Relaxed structures: P6/mmm YB2(10-10) on P63/m Ba4Ta2O9(0001)

10 cells of YB2(10-10) on 4 of Ba4Ta2O9(0001), with [1-213] along [1-100]; the film is strained by +4.3% and −3.8% in the plane and −0.1% along its normal. The learned potential PET-MAD placed the film on the substrate, for up to three pairs of terminations. DFT then relaxed up to 6 Å on each side of the interface, with the rest of the substrate held and the rest of the film rigid, and the same atoms of each slab alone.

The interface (100 B, 48 Ba, 108 O, 24 Ta and 50 Y atoms), relaxed in r2SCAN+rVV10:
330
Lattice="0 10.5126 0 -12.1389 0 0 0 0 51.84" pbc="T T F"
Ba -12.103 10.47 6.732
Ba -6.033 10.47 6.732
O -10.125 10.033 8.049
O -4.056 10.033 8.049
O -6.428 1.758 8.217
O -0.359 1.758 8.217
O -9.532 7.179 8.244
O -3.463 7.179 8.244
O -7.34 9.132 8.21
O -1.27 9.132 8.21
O -10.588 4.026 8.268
O -4.518 4.026 8.268
O -7.381 4.54 8.299
O -1.312 4.54 8.299
Ba -12.097 6.808 8.563
Ba -6.027 6.808 8.563
Ba -9.107 1.915 8.69
Ba -3.038 1.915 8.69
Ta -6.088 3.471 9.073
Ta -0.018 3.471 9.073
Ta -9.051 8.76 9.052
Ta -2.981 8.76 9.052
Ba -9.096 5.264 10.39
Ba -3.027 5.264 10.39
O -7.924 7.766 10.547
O -1.855 7.766 10.547
O -10.537 8.309 10.516
O -4.467 8.309 10.516
Ba -6.073 0.001 10.647
Ba -0.004 0.001 10.647
O -10.964 2.469 10.581
O -4.894 2.469 10.581
O -7.531 2.931 10.594
O -1.462 2.931 10.594
O -11.881 5 10.553
O -5.811 5 10.553
O -8.789 10.291 10.551
O -2.719 10.291 10.551
Ta -6.069 3.504 12.043
Ta 0 3.504 12.043
Ta -9.104 8.761 12.043
Ta -3.035 8.761 12.043
Ba -9.104 1.752 12.491
Ba -3.035 1.752 12.491
Ba -6.069 7.008 12.491
Ba 0 7.008 12.491
O -6.485 1.862 12.888
O -0.415 1.862 12.888
O -10.509 3.966 12.888
O -4.439 3.966 12.888
O -7.284 4.685 12.888
O -1.214 4.685 12.888
O -9.52 7.118 12.888
O -3.45 7.118 12.888
O -7.474 9.222 12.888
O -1.405 9.222 12.888
O -10.319 9.941 12.888
O -4.249 9.941 12.888
Ba -6.069 0 14.662
Ba 0 0 14.662
Ba -9.104 5.256 14.662
Ba -3.035 5.256 14.662
O -7.89 0.571 16.436
O -1.82 0.571 16.436
O -10.734 1.291 16.436
O -4.665 1.291 16.436
O -8.689 3.394 16.436
O -2.619 3.394 16.436
O -10.924 5.827 16.436
O -4.855 5.827 16.436
O -7.699 6.547 16.436
O -1.63 6.547 16.436
O -11.723 8.651 16.436
O -5.654 8.651 16.436
Ba -6.069 3.504 16.832
Ba 0 3.504 16.832
Ba -9.104 8.761 16.832
Ba -3.035 8.761 16.832
Ta -9.104 1.752 17.28
Ta -3.035 1.752 17.28
Ta -6.069 7.008 17.28
Ta 0 7.008 17.28
Ba -6.069 0 18.766
Ba 0 0 18.766
O -9.394 0.235 18.766
O -3.325 0.235 18.766
O -7.645 2.26 18.766
O -1.576 2.26 18.766
O -10.273 2.762 18.766
O -4.204 2.762 18.766
Ba -9.104 5.256 18.766
Ba -3.035 5.256 18.766
O -6.359 5.491 18.766
O -0.29 5.491 18.766
O -10.68 7.516 18.766
O -4.61 7.516 18.766
O -7.239 8.018 18.766
O -1.169 8.018 18.766
Ta -9.104 1.752 20.252
Ta -3.035 1.752 20.252
Ta -6.069 7.008 20.252
Ta 0 7.008 20.252
Ba -6.069 3.504 20.7
Ba 0 3.504 20.7
Ba -9.104 8.761 20.7
Ba -3.035 8.761 20.7
O -7.89 0.571 21.096
O -1.82 0.571 21.096
O -10.734 1.291 21.096
O -4.665 1.291 21.096
O -8.689 3.394 21.096
O -2.619 3.394 21.096
O -10.924 5.827 21.096
O -4.855 5.827 21.096
O -7.699 6.547 21.096
O -1.63 6.547 21.096
O -11.723 8.651 21.096
O -5.654 8.651 21.096
Ba -6.069 0 22.87
Ba 0 0 22.87
Ba -9.104 5.256 22.87
Ba -3.035 5.256 22.87
O -6.485 1.862 24.644
O -0.415 1.862 24.644
O -10.509 3.966 24.644
O -4.439 3.966 24.644
O -7.284 4.685 24.644
O -1.214 4.685 24.644
O -9.52 7.118 24.644
O -3.45 7.118 24.644
O -7.474 9.222 24.644
O -1.405 9.222 24.644
O -10.319 9.941 24.644
O -4.249 9.941 24.644
Ba -9.104 1.752 25.041
Ba -3.035 1.752 25.041
Ba -6.069 7.008 25.041
Ba 0 7.008 25.041
Ta -12.128 3.508 25.482
Ta -6.066 3.492 25.463
Ta -9.101 8.746 25.497
Ta -3.047 8.764 25.496
Ba -2.978 5.28 26.842
Ba -0.007 0.024 26.896
O -11.824 5.014 26.904
Ba -9.127 5.25 26.937
O -7.948 7.794 26.923
O -4.52 8.267 26.941
O -11.013 2.464 26.978
O -4.846 2.557 26.986
O -1.428 2.941 26.991
O -7.484 2.958 26.972
O -5.714 5.02 27.004
O -1.895 7.755 27.003
O -10.607 8.319 26.996
O -2.749 10.275 26.975
Ba -6.087 0.003 27.108
O -8.956 10.316 27.072
Ta -12.104 3.508 28.442
Ta -6.081 3.524 28.395
Ta -9.103 8.834 28.508
Ta -3.12 8.807 28.497
Ba -2.926 1.653 28.836
Ba -6.224 7.067 28.863
Ba -12.134 7.167 28.852
O -10.429 4.009 29.111
O -1.232 4.782 29.052
O -9.403 7.057 29.116
Ba -9.004 1.702 29.171
O -7.357 4.65 29.184
O -7.447 9.318 29.163
O -6.391 1.84 29.283
O -3.637 7.156 29.336
O -4.344 9.982 29.263
O -1.547 9.256 29.407
O -0.347 1.958 29.528
O -4.606 3.761 29.663
O -10.182 9.695 29.853
Ba -2.914 5.366 30.746
Ba -9.204 5.318 30.831
Y -5.296 2.172 31.208
Y -0.548 1.496 31.777
Y -10.086 9.085 32.119
B -7.342 2.499 32.434
B -3.066 1.358 32.46
B -0.014 3.804 32.473
Y -5.393 7.901 32.521
B -7.876 7.678 32.575
Y -2.217 9.088 32.971
Y -7.186 -0.001 33.053
Y -9.712 2.794 33.126
Y -6.995 4.949 33.139
Y -11.76 6.084 33.127
B -4.178 0.487 33.323
Y -2.405 3.793 33.274
B -4.618 5.677 33.475
B -3.365 6.731 33.481
B -10.96 0.634 33.606
B -8.99 6.881 33.552
B -12.114 10.039 33.576
B -2.446 1.229 34.06
B -7.184 2.436 34.143
B -12.096 3.471 34.144
B -9.459 0.319 34.192
B -9.463 5.416 34.244
B -7.263 7.544 34.188
B -12.032 8.529 34.186
B -4.764 9.728 34.207
B -4.78 4.334 34.348
B -1.991 6.491 34.266
B -10.823 9.808 34.819
B -3.446 0.092 35.048
B -3.45 5.497 35.013
B -6.011 8.754 35.036
B -8.331 1.328 35.084
B -1.172 2.503 35.114
B -5.959 3.443 35.139
B -10.745 4.469 35.09
B -0.97 7.563 35.127
B -8.255 6.419 35.164
Y -5.91 0.816 35.939
Y -10.811 1.863 35.943
Y -5.878 6.119 35.934
Y -10.69 7.078 35.938
Y -3.502 8.121 35.889
Y -8.406 9.208 35.92
Y -1.066 10.298 35.915
Y -3.527 2.817 36.023
Y -8.34 3.926 36.026
Y -1.038 4.965 36.036
B -1.087 2.365 36.946
B -5.937 8.695 36.943
B -3.497 0.235 36.965
B -8.342 1.3 36.962
B -5.933 3.421 36.975
B -10.765 4.469 36.968
B -3.507 5.556 36.962
B -8.337 6.569 36.985
B -1.042 7.627 36.96
B -10.808 9.75 37.006
B -9.564 0.264 37.867
B -2.28 1.315 37.867
B -7.136 2.367 37.867
B -11.991 3.418 37.867
B -4.708 4.469 37.867
B -9.564 5.52 37.867
B -2.28 6.572 37.867
B -7.136 7.623 37.867
B -11.991 8.674 37.867
B -4.708 9.725 37.867
Y -11.991 0.79 38.83
Y -4.708 1.841 38.83
Y -9.563 2.893 38.83
Y -2.28 3.944 38.83
Y -7.136 4.995 38.83
Y -11.991 6.047 38.83
Y -4.708 7.098 38.83
Y -9.563 8.149 38.83
Y -2.28 9.2 38.83
Y -7.136 10.252 38.83
B -9.563 0.264 39.791
B -2.28 1.316 39.791
B -7.136 2.367 39.791
B -11.991 3.418 39.791
B -4.708 4.469 39.791
B -9.563 5.521 39.791
B -2.28 6.572 39.791
B -7.136 7.623 39.791
B -11.991 8.674 39.791
B -4.708 9.726 39.791
B -3.493 0.263 40.699
B -8.348 1.314 40.699
B -1.065 2.366 40.699
B -5.92 3.417 40.699
B -10.776 4.468 40.699
B -3.493 5.519 40.699
B -8.348 6.571 40.699
B -1.065 7.622 40.699
B -5.92 8.673 40.699
B -10.776 9.724 40.699
Y -5.919 0.791 41.717
Y -10.775 1.842 41.717
Y -3.492 2.894 41.717
Y -8.347 3.945 41.717
Y -1.064 4.996 41.717
Y -5.919 6.047 41.717
Y -10.775 7.099 41.717
Y -3.492 8.15 41.717
Y -8.347 9.201 41.717
Y -1.064 10.252 41.717
B -3.492 0.264 42.594
B -8.348 1.315 42.594
B -1.065 2.366 42.594
B -5.92 3.417 42.594
B -10.776 4.469 42.594
B -3.492 5.52 42.594
B -8.348 6.571 42.594
B -1.065 7.622 42.594
B -5.92 8.674 42.594
B -10.776 9.725 42.594
B -9.562 0.261 43.464
B -2.278 1.312 43.464
B -7.134 2.364 43.464
B -11.989 3.415 43.464
B -4.706 4.466 43.464
B -9.562 5.518 43.464
B -2.278 6.569 43.464
B -7.134 7.62 43.464
B -11.989 8.671 43.464
B -4.706 9.723 43.464
Y -11.997 0.794 44.878
Y -4.714 1.845 44.878
Y -9.569 2.896 44.878
Y -2.286 3.947 44.878
Y -7.141 4.999 44.878
Y -11.997 6.05 44.878
Y -4.714 7.101 44.878
Y -9.569 8.152 44.878
Y -2.286 9.204 44.878
Y -7.141 10.255 44.878
B -9.571 0.273 45.115
B -2.288 1.325 45.115
B -7.143 2.376 45.115
B -11.999 3.427 45.115
B -4.715 4.478 45.115
B -9.571 5.53 45.115
B -2.288 6.581 45.115
B -7.143 7.632 45.115
B -11.999 8.683 45.115
B -4.715 9.735 45.115

The strained slab of P6/mmm YB2(10-10) alone (100 B and 50 Y atoms), relaxed in r2SCAN+rVV10:
150
Lattice="0 10.5126 0 -12.1389 0 0 0 0 25.92" pbc="T T F"
Y -0.665 1.492 6.572
Y -5.043 2.65 6.647
B -7.349 2.486 6.714
B -12.117 3.773 6.724
B -3.069 1.203 6.824
Y -5.42 7.884 6.844
Y -10.058 9.059 6.805
B -7.916 7.824 7.003
Y -7.129 0.064 7.317
Y -9.716 2.847 7.307
Y -2.374 4.164 7.336
Y -7.213 5.074 7.332
Y -11.645 6.066 7.287
Y -2.25 9.114 7.38
B -4.234 0.45 7.745
B -4.677 5.679 7.698
B -3.399 6.697 7.818
B -9.03 6.949 7.939
B -10.976 0.628 8.047
B -12.092 10.001 7.973
B -2.468 1.24 8.432
B -7.213 2.475 8.43
B -12.093 3.523 8.398
B -9.431 0.357 8.509
B -1.95 6.545 8.482
B -7.232 7.511 8.528
B -12.035 8.481 8.506
B -4.77 4.319 8.586
B -9.479 5.431 8.57
B -4.769 9.662 8.572
B -1.197 2.497 9.317
B -3.509 5.477 9.286
B -10.812 9.836 9.277
B -3.455 0.087 9.426
B -8.324 1.356 9.386
B -5.98 3.428 9.367
B -10.763 4.488 9.363
B -0.975 7.557 9.433
B -5.974 8.709 9.381
B -8.259 6.405 9.484
Y -5.916 0.829 10.221
Y -10.819 1.897 10.23
Y -5.877 6.084 10.198
Y -10.691 7.074 10.236
Y -3.482 8.083 10.203
Y -8.384 9.188 10.178
Y -1.071 10.322 10.215
Y -3.535 2.862 10.254
Y -8.359 3.932 10.312
Y -1.048 4.966 10.296
B -8.345 1.315 11.246
B -1.098 2.379 11.217
B -3.509 5.536 11.24
B -5.934 8.672 11.238
B -10.799 9.749 11.247
B -3.513 0.238 11.266
B -5.936 3.405 11.252
B -10.782 4.484 11.253
B -8.335 6.562 11.285
B -1.044 7.618 11.255
B -9.569 0.264 12.152
B -2.285 1.315 12.152
B -7.141 2.367 12.152
B -11.996 3.418 12.152
B -4.713 4.469 12.152
B -9.569 5.521 12.152
B -2.285 6.572 12.152
B -7.141 7.623 12.152
B -11.996 8.674 12.152
B -4.713 9.726 12.152
Y -11.996 0.791 13.114
Y -4.713 1.842 13.114
Y -9.568 2.893 13.114
Y -2.285 3.944 13.114
Y -7.14 4.995 13.114
Y -11.996 6.047 13.114
Y -4.713 7.098 13.114
Y -9.568 8.149 13.114
Y -2.285 9.201 13.114
Y -7.14 10.252 13.114
B -9.568 0.265 14.076
B -2.285 1.316 14.076
B -7.141 2.367 14.076
B -11.996 3.418 14.076
B -4.713 4.47 14.076
B -9.568 5.521 14.076
B -2.285 6.572 14.076
B -7.141 7.623 14.076
B -11.996 8.675 14.076
B -4.713 9.726 14.076
B -3.497 0.263 14.984
B -8.353 1.315 14.984
B -1.07 2.366 14.984
B -5.925 3.417 14.984
B -10.781 4.468 14.984
B -3.497 5.52 14.984
B -8.353 6.571 14.984
B -1.07 7.622 14.984
B -5.925 8.673 14.984
B -10.781 9.725 14.984
Y -5.924 0.791 16.002
Y -10.78 1.842 16.002
Y -3.496 2.894 16.002
Y -8.352 3.945 16.002
Y -1.069 4.996 16.002
Y -5.924 6.048 16.002
Y -10.78 7.099 16.002
Y -3.496 8.15 16.002
Y -8.352 9.201 16.002
Y -1.069 10.253 16.002
B -3.497 0.264 16.879
B -8.353 1.315 16.879
B -1.069 2.366 16.879
B -5.925 3.418 16.879
B -10.781 4.469 16.879
B -3.497 5.52 16.879
B -8.353 6.571 16.879
B -1.069 7.623 16.879
B -5.925 8.674 16.879
B -10.781 9.725 16.879
B -9.566 0.262 17.749
B -2.283 1.313 17.749
B -7.139 2.364 17.749
B -11.994 3.415 17.749
B -4.711 4.466 17.749
B -9.566 5.518 17.749
B -2.283 6.569 17.749
B -7.139 7.62 17.749
B -11.994 8.672 17.749
B -4.711 9.723 17.749
Y -12.002 0.794 19.163
Y -4.718 1.845 19.163
Y -9.574 2.896 19.163
Y -2.291 3.948 19.163
Y -7.146 4.999 19.163
Y -12.002 6.05 19.163
Y -4.718 7.101 19.163
Y -9.574 8.153 19.163
Y -2.291 9.204 19.163
Y -7.146 10.255 19.163
B -9.576 0.274 19.399
B -2.292 1.325 19.399
B -7.148 2.376 19.399
B -12.004 3.427 19.399
B -4.72 4.479 19.399
B -9.576 5.53 19.399
B -2.292 6.581 19.399
B -7.148 7.632 19.399
B -12.004 8.684 19.399
B -4.72 9.735 19.399

The strained slab of P6/mmm YB2(10-10) alone (100 B and 50 Y atoms), relaxed in r2SCAN+rVV10:
150
Lattice="0 10.5126 0 -12.1389 0 0 0 0 26.88" pbc="T T F"
Y -6.553 0.958 7.02
Y -1.698 2.009 7.02
Y -8.981 3.061 7.02
Y -4.125 4.112 7.02
Y -11.409 5.163 7.02
Y -6.553 6.215 7.02
Y -1.698 7.266 7.02
Y -8.981 8.317 7.02
Y -4.125 9.368 7.02
Y -11.409 10.419 7.02
B -8.981 0.432 8.109
B -4.126 1.483 8.109
B -11.409 2.534 8.109
B -6.553 3.586 8.109
B -1.698 4.637 8.109
B -8.981 5.688 8.109
B -4.126 6.739 8.109
B -11.409 7.791 8.109
B -6.553 8.842 8.109
B -1.698 9.893 8.109
B -2.912 0.432 8.944
B -10.195 1.483 8.944
B -5.34 2.535 8.944
B -0.484 3.586 8.944
B -7.767 4.637 8.944
B -2.912 5.688 8.944
B -10.195 6.74 8.944
B -5.34 7.791 8.944
B -0.484 8.842 8.944
B -7.767 9.893 8.944
Y -0.484 0.958 9.881
Y -7.767 2.009 9.881
Y -2.912 3.06 9.881
Y -10.195 4.111 9.881
Y -5.339 5.163 9.881
Y -0.484 6.214 9.881
Y -7.767 7.265 9.881
Y -2.912 8.316 9.881
Y -10.195 9.368 9.881
Y -5.339 10.419 9.881
B -2.912 0.432 10.87
B -10.195 1.484 10.87
B -5.339 2.535 10.87
B -0.484 3.586 10.87
B -7.767 4.638 10.87
B -2.912 5.689 10.87
B -10.195 6.74 10.87
B -5.339 7.791 10.87
B -0.484 8.843 10.87
B -7.767 9.894 10.87
B -8.982 0.432 11.778
B -4.126 1.483 11.778
B -11.409 2.535 11.778
B -6.554 3.586 11.778
B -1.698 4.637 11.778
B -8.982 5.688 11.778
B -4.126 6.74 11.778
B -11.409 7.791 11.778
B -6.554 8.842 11.778
B -1.698 9.893 11.778
Y -6.554 0.958 12.742
Y -1.698 2.009 12.742
Y -8.981 3.061 12.742
Y -4.126 4.112 12.742
Y -11.409 5.163 12.742
Y -6.554 6.214 12.742
Y -1.698 7.266 12.742
Y -8.981 8.317 12.742
Y -4.126 9.368 12.742
Y -11.409 10.419 12.742
B -8.981 0.432 13.704
B -4.126 1.483 13.704
B -11.409 2.535 13.704
B -6.553 3.586 13.704
B -1.698 4.637 13.704
B -8.981 5.688 13.704
B -4.126 6.74 13.704
B -11.409 7.791 13.704
B -6.553 8.842 13.704
B -1.698 9.893 13.704
B -2.912 0.432 14.633
B -10.195 1.483 14.633
B -5.339 2.534 14.633
B -0.484 3.586 14.633
B -7.767 4.637 14.633
B -2.912 5.688 14.633
B -10.195 6.739 14.633
B -5.339 7.791 14.633
B -0.484 8.842 14.633
B -7.767 9.893 14.633
Y -0.485 0.958 15.593
Y -7.769 2.01 15.593
Y -2.913 3.061 15.593
Y -10.196 4.112 15.593
Y -5.341 5.163 15.593
Y -0.485 6.215 15.593
Y -7.769 7.266 15.593
Y -2.913 8.317 15.593
Y -10.196 9.368 15.593
Y -5.341 10.42 15.593
B -2.911 0.43 16.542
B -10.194 1.482 16.542
B -5.339 2.533 16.542
B -0.483 3.584 16.542
B -7.766 4.635 16.542
B -2.911 5.687 16.542
B -10.194 6.738 16.542
B -5.339 7.789 16.542
B -0.483 8.841 16.542
B -7.766 9.892 16.542
B -8.983 0.43 17.433
B -4.127 1.481 17.433
B -11.41 2.532 17.433
B -6.555 3.584 17.433
B -1.699 4.635 17.433
B -8.983 5.686 17.433
B -4.127 6.737 17.433
B -11.41 7.789 17.433
B -6.555 8.84 17.433
B -1.699 9.891 17.433
Y -6.558 0.957 18.459
Y -1.703 2.008 18.459
Y -8.986 3.059 18.459
Y -4.131 4.11 18.459
Y -11.414 5.162 18.459
Y -6.558 6.213 18.459
Y -1.703 7.264 18.459
Y -8.986 8.316 18.459
Y -4.131 9.367 18.459
Y -11.414 10.418 18.459
B -8.984 0.429 19.464
B -4.129 1.48 19.464
B -11.412 2.531 19.464
B -6.556 3.583 19.464
B -1.701 4.634 19.464
B -8.984 5.685 19.464
B -4.129 6.736 19.464
B -11.412 7.788 19.464
B -6.556 8.839 19.464
B -1.701 9.89 19.464
B -2.916 0.428 19.908
B -10.199 1.48 19.908
B -5.343 2.531 19.908
B -0.488 3.582 19.908
B -7.771 4.633 19.908
B -2.916 5.685 19.908
B -10.199 6.736 19.908
B -5.343 7.787 19.908
B -0.488 8.838 19.908
B -7.771 9.89 19.908

The interface (100 B, 48 Ba, 108 O, 24 Ta and 50 Y atoms), relaxed in r2SCAN+rVV10:
330
Lattice="0 10.5126 0 -12.1389 0 0 0 0 53.76" pbc="T T F"
Ba -12.103 10.47 7.219
Ba -6.033 10.47 7.219
O -10.125 10.033 8.536
O -4.056 10.033 8.536
O -6.428 1.758 8.704
O -0.359 1.758 8.704
O -9.532 7.179 8.731
O -3.463 7.179 8.731
O -7.34 9.132 8.697
O -1.27 9.132 8.697
O -10.588 4.026 8.755
O -4.518 4.026 8.755
O -7.381 4.54 8.786
O -1.312 4.54 8.786
Ba -12.097 6.808 9.05
Ba -6.027 6.808 9.05
Ba -9.107 1.915 9.177
Ba -3.038 1.915 9.177
Ta -9.051 8.76 9.539
Ta -2.981 8.76 9.539
Ta -6.088 3.471 9.561
Ta -0.018 3.471 9.561
Ba -9.096 5.264 10.877
Ba -3.027 5.264 10.877
O -11.881 5 11.04
O -5.811 5 11.04
O -7.924 7.766 11.034
O -1.855 7.766 11.034
O -10.537 8.309 11.004
O -4.467 8.309 11.004
O -8.789 10.291 11.038
O -2.719 10.291 11.038
Ba -6.073 0.001 11.135
Ba -0.004 0.001 11.135
O -10.964 2.469 11.068
O -4.894 2.469 11.068
O -7.531 2.931 11.081
O -1.462 2.931 11.081
Ta -6.069 3.504 12.531
Ta 0 3.504 12.531
Ta -9.104 8.761 12.531
Ta -3.035 8.761 12.531
Ba -9.104 1.752 12.978
Ba -3.035 1.752 12.978
Ba -6.069 7.008 12.978
Ba 0 7.008 12.978
O -6.485 1.862 13.375
O -0.415 1.862 13.375
O -10.509 3.966 13.375
O -4.439 3.966 13.375
O -7.284 4.685 13.375
O -1.214 4.685 13.375
O -9.52 7.118 13.375
O -3.45 7.118 13.375
O -7.474 9.222 13.375
O -1.405 9.222 13.375
O -10.319 9.941 13.375
O -4.249 9.941 13.375
Ba -6.069 0 15.149
Ba 0 0 15.149
Ba -9.104 5.256 15.149
Ba -3.035 5.256 15.149
O -7.89 0.571 16.923
O -1.82 0.571 16.923
O -10.734 1.291 16.923
O -4.665 1.291 16.923
O -8.689 3.394 16.923
O -2.619 3.394 16.923
O -10.924 5.827 16.923
O -4.855 5.827 16.923
O -7.699 6.547 16.923
O -1.63 6.547 16.923
O -11.723 8.651 16.923
O -5.654 8.651 16.923
Ba -6.069 3.504 17.32
Ba 0 3.504 17.32
Ba -9.104 8.761 17.32
Ba -3.035 8.761 17.32
Ta -9.104 1.752 17.767
Ta -3.035 1.752 17.767
Ta -6.069 7.008 17.767
Ta 0 7.008 17.767
Ba -6.069 0 19.253
Ba 0 0 19.253
O -9.394 0.235 19.253
O -3.325 0.235 19.253
O -7.645 2.26 19.253
O -1.576 2.26 19.253
O -10.273 2.762 19.253
O -4.204 2.762 19.253
Ba -9.104 5.256 19.253
Ba -3.035 5.256 19.253
O -6.359 5.491 19.253
O -0.29 5.491 19.253
O -10.68 7.516 19.253
O -4.61 7.516 19.253
O -7.239 8.018 19.253
O -1.169 8.018 19.253
Ta -9.104 1.752 20.739
Ta -3.035 1.752 20.739
Ta -6.069 7.008 20.739
Ta 0 7.008 20.739
Ba -6.069 3.504 21.187
Ba 0 3.504 21.187
Ba -9.104 8.761 21.187
Ba -3.035 8.761 21.187
O -7.89 0.571 21.584
O -1.82 0.571 21.584
O -10.734 1.291 21.584
O -4.665 1.291 21.584
O -8.689 3.394 21.584
O -2.619 3.394 21.584
O -10.924 5.827 21.584
O -4.855 5.827 21.584
O -7.699 6.547 21.584
O -1.63 6.547 21.584
O -11.723 8.651 21.584
O -5.654 8.651 21.584
Ba -6.069 0 23.358
Ba 0 0 23.358
Ba -9.104 5.256 23.358
Ba -3.035 5.256 23.358
O -6.485 1.862 25.132
O -0.415 1.862 25.132
O -10.509 3.966 25.132
O -4.439 3.966 25.132
O -7.284 4.685 25.132
O -1.214 4.685 25.132
O -9.52 7.118 25.132
O -3.45 7.118 25.132
O -7.474 9.222 25.132
O -1.405 9.222 25.132
O -10.319 9.941 25.132
O -4.249 9.941 25.132
Ba -9.104 1.752 25.528
Ba -3.035 1.752 25.528
Ba -6.069 7.008 25.528
Ba 0 7.008 25.528
Ta -6.068 3.501 25.983
Ta 0.001 3.505 25.981
Ta -9.105 8.764 25.962
Ta -3.035 8.765 25.965
Ba -9.099 5.253 27.383
Ba -3.041 5.256 27.379
O -7.934 7.74 27.446
O -1.863 7.744 27.444
O -10.571 8.211 27.416
O -4.499 8.198 27.425
O -10.97 2.485 27.466
O -4.898 2.491 27.461
O -7.501 3.038 27.5
O -1.433 3.051 27.503
O -11.811 5.024 27.453
O -5.749 5.027 27.455
O -8.84 10.262 27.459
O -2.788 10.261 27.463
Ba -6.067 0.009 27.61
Ba -0.002 0.014 27.612
Ta -9.121 8.748 28.942
Ta -12.078 3.487 28.965
Ta -6.021 3.498 28.971
Ta -3.056 8.728 28.953
Ba -6.063 7.179 29.378
Ba -0.003 7.204 29.366
Ba -3.02 1.54 29.492
Ba -9.055 1.553 29.505
O -10.431 9.819 29.71
O -4.371 9.789 29.73
O -6.485 1.914 29.797
O -0.45 1.926 29.797
O -10.361 3.844 29.76
O -4.308 3.871 29.759
O -9.497 7.038 29.758
O -3.392 7.019 29.771
O -7.561 9.296 29.773
O -1.496 9.31 29.766
O -7.111 4.784 29.886
O -0.973 4.808 29.91
Ba -9.079 5.224 31.268
Ba -2.924 5.16 31.272
B -12.136 0.007 33.555
B -7.27 1.059 33.562
B -2.408 2.125 33.589
B -9.703 3.162 33.62
B -4.853 4.217 33.628
B 0.001 5.258 33.586
B -7.28 6.309 33.635
B -2.438 7.362 33.613
B -9.724 8.398 33.57
B -4.857 9.466 33.561
B -6.066 0.006 34.03
B -1.207 1.062 34.03
B -8.488 2.11 34.024
B -1.219 6.306 34.048
B -3.647 8.413 34.042
B -10.927 9.461 34.023
B -3.631 3.17 34.051
B -10.917 4.216 34.061
B -6.068 5.261 34.07
B -8.504 7.353 34.052
Y -3.638 0.535 35.032
Y -10.925 1.576 35.042
Y -1.211 8.947 35.039
Y -8.497 9.987 35.027
Y -6.07 2.628 35.05
Y -1.204 3.689 35.064
Y -8.491 4.73 35.103
Y -3.644 5.796 35.099
Y -10.929 6.834 35.057
Y -6.065 7.899 35.051
B -6.068 0.005 36.064
B -1.212 1.055 36.069
B -8.495 2.103 36.078
B -3.639 3.159 36.077
B -10.921 4.211 36.08
B -6.067 5.263 36.088
B -1.212 6.315 36.079
B -8.498 7.364 36.074
B -3.641 8.42 36.072
B -10.923 9.467 36.065
B -12.137 0.004 36.951
B -7.282 1.052 36.951
B -2.425 2.104 36.954
B -9.71 3.154 36.961
B -4.854 4.208 36.965
B -12.137 5.262 36.961
B -7.282 6.316 36.965
B -2.426 7.37 36.961
B -9.711 8.418 36.952
B -4.854 9.471 36.953
Y -9.71 0.528 37.893
Y -4.854 1.58 37.896
Y 0.001 2.63 37.898
Y -7.281 3.681 37.902
Y -2.425 4.736 37.901
Y -9.71 5.789 37.902
Y -4.854 6.843 37.903
Y -12.136 7.893 37.897
Y -7.282 8.943 37.896
Y -2.426 9.994 37.894
B -12.137 0.005 38.85
B -7.282 1.057 38.85
B -2.426 2.108 38.85
B -9.71 3.159 38.85
B -4.854 4.211 38.85
B -12.137 5.262 38.85
B -7.282 6.313 38.85
B -2.426 7.364 38.85
B -9.71 8.415 38.85
B -4.854 9.467 38.85
B -6.068 0.005 39.779
B -1.212 1.056 39.779
B -8.495 2.108 39.779
B -3.64 3.159 39.779
B -10.923 4.21 39.779
B -6.068 5.261 39.779
B -1.212 6.313 39.779
B -8.495 7.364 39.779
B -3.64 8.415 39.779
B -10.923 9.466 39.779
Y -3.64 0.531 40.741
Y -10.924 1.583 40.741
Y -6.068 2.634 40.741
Y -1.212 3.685 40.741
Y -8.496 4.736 40.741
Y -3.64 5.788 40.741
Y -10.924 6.839 40.741
Y -6.068 7.89 40.741
Y -1.212 8.941 40.741
Y -8.496 9.993 40.741
B -6.067 0.003 41.697
B -1.212 1.054 41.697
B -8.495 2.106 41.697
B -3.64 3.157 41.697
B -10.923 4.208 41.697
B -6.067 5.259 41.697
B -1.212 6.311 41.697
B -8.495 7.362 41.697
B -3.64 8.413 41.697
B -10.923 9.464 41.697
B 0.001 0.003 42.599
B -7.282 1.055 42.599
B -2.427 2.106 42.599
B -9.71 3.157 42.599
B -4.854 4.208 42.599
B 0.001 5.26 42.599
B -7.282 6.311 42.599
B -2.427 7.362 42.599
B -9.71 8.414 42.599
B -4.854 9.465 42.599
Y -9.713 0.529 43.614
Y -4.857 1.58 43.614
Y -0.002 2.632 43.614
Y -7.285 3.683 43.614
Y -2.429 4.734 43.614
Y -9.713 5.785 43.614
Y -4.857 6.837 43.614
Y -0.002 7.888 43.614
Y -7.285 8.939 43.614
Y -2.429 9.991 43.614
B 0.001 0.006 44.569
B -7.283 1.057 44.569
B -2.427 2.109 44.569
B -9.71 3.16 44.569
B -4.855 4.211 44.569
B 0.001 5.262 44.569
B -7.283 6.314 44.569
B -2.427 7.365 44.569
B -9.71 8.416 44.569
B -4.855 9.467 44.569
B -6.072 0.002 45.398
B -1.216 1.053 45.398
B -8.5 2.104 45.398
B -3.644 3.156 45.398
B -10.927 4.207 45.398
B -6.072 5.258 45.398
B -1.216 6.309 45.398
B -8.5 7.361 45.398
B -3.644 8.412 45.398
B -10.927 9.463 45.398
Y -3.641 0.533 46.516
Y -10.925 1.584 46.516
Y -6.069 2.636 46.516
Y -1.214 3.687 46.516
Y -8.497 4.738 46.516
Y -3.641 5.789 46.516
Y -10.925 6.841 46.516
Y -6.069 7.892 46.516
Y -1.214 8.943 46.516
Y -8.497 9.994 46.516
